Relaxed crystal structures

Zn3(BO3)2 (Pnnm), relaxed in HSE06:
{"group": "Pnnm", "cell": {"a": 4.533, "b": 5.474, "c": 8.46}, "sites": [["Zn", "2a", 0, 0, 0], ["Zn", "4f", 0, 0.5, 0.1892], ["B", "4g", 0.4571, 0.2566, 0], ["O", "4g", 0.2517, 0.6779, 0], ["O", "8h", 0.1976, 0.7062, 0.3619]]}

V3(BO3)2 (Pnnm), relaxed in HSE06:
{"group": "Pnnm", "cell": {"a": 4.547, "b": 5.652, "c": 8.455}, "sites": [["V", "2a", 0, 0, 0], ["V", "4f", 0, 0.5, 0.1794], ["B", "4g", 0.4591, 0.2525, 0], ["O", "4g", 0.2514, 0.6808, 0], ["O", "8h", 0.1958, 0.7056, 0.3625]]}

Cr3(BO3)2 (Pnnm), relaxed in HSE06:
{"group": "Pnnm", "cell": {"a": 4.375, "b": 6.112, "c": 8.382}, "sites": [["Cr", "2a", 0, 0, 0], ["Cr", "4f", 0, 0.5, 0.1864], ["B", "4g", 0.4682, 0.2448, 0], ["O", "4g", 0.2547, 0.6513, 0], ["O", "8h", 0.1881, 0.6795, 0.3638]]}

Fe3(BO3)2 (Pnnm), relaxed in HSE06:
{"group": "Pnnm", "cell": {"a": 4.58, "b": 5.531, "c": 8.58}, "sites": [["Fe", "2a", 0, 0, 0], ["Fe", "4f", 0, 0.5, 0.1897], ["B", "4g", 0.457, 0.2578, 0], ["O", "4g", 0.2508, 0.6913, 0], ["O", "8h", 0.1967, 0.7174, 0.3632]]}

V3(BO3)2 (R-3), relaxed in HSE06:
{"group": "R-3", "cell": {"a": 4.747, "c": 16.189}, "sites": [["V", "3a", 0, 0, 0], ["V", "6c", 0, 0, 0.1732], ["B", "6c", 0, 0, 0.4176], ["O", "18f", 0.2996, 0.0188, 0.42]]}

Mg3(BO3)2 (R-3), relaxed in HSE06:
{"group": "R-3", "cell": {"a": 4.739, "c": 15.585}, "sites": [["Mg", "3a", 0, 0, 0], ["Mg", "6c", 0, 0, 0.1868], ["B", "6c", 0, 0, 0.4181], ["O", "18f", 0.3062, 0.0315, 0.4208]]}

V3(BO3)2 (P-31c), relaxed in HSE06:
{"group": "P-31c", "cell": {"a": 4.73, "c": 10.974}, "sites": [["V", "2d", "2/3", "1/3", 0.25], ["V", "4f", "1/3", "2/3", 0.0092], ["B", "4e", 0, 0, 0.1203], ["O", "12i", 0.3003, 0.0176, 0.1183]]}
